Relaxed surfaces of Nb3C2Se2 (P63mc)

Miller indices refer to the conventional cell with roughly a = 3.2 Å, c = 23.4 Å. A slab's termination, or an adsorbate's site, needn't be the most stable one. Unless it was free, the lattice is the bulk crystal's, which may come from another functional.

A (0001) slab (4 C, 6 Nb and 4 Se atoms), relaxed in r2SCAN+rVV10 with the first 6 atoms held:
14
Lattice="3.2347 0 0 -1.6173 2.8013 0 0 0 35.3265" pbc="T T F"
C 1.617 0.934 12.993
Nb 0 0 14.215
Se 1.617 0.934 16.034
Se 0 0 19.292
Nb 0 1.868 21.111
C 0 0 22.334
Se 0 0 7.388
Nb 1.617 0.934 9.209
C 0 0 10.431
Nb 0 1.868 11.713
Nb 1.617 0.934 23.614
C 0 1.868 24.896
Nb 0 0 26.118
Se 0 1.868 27.938
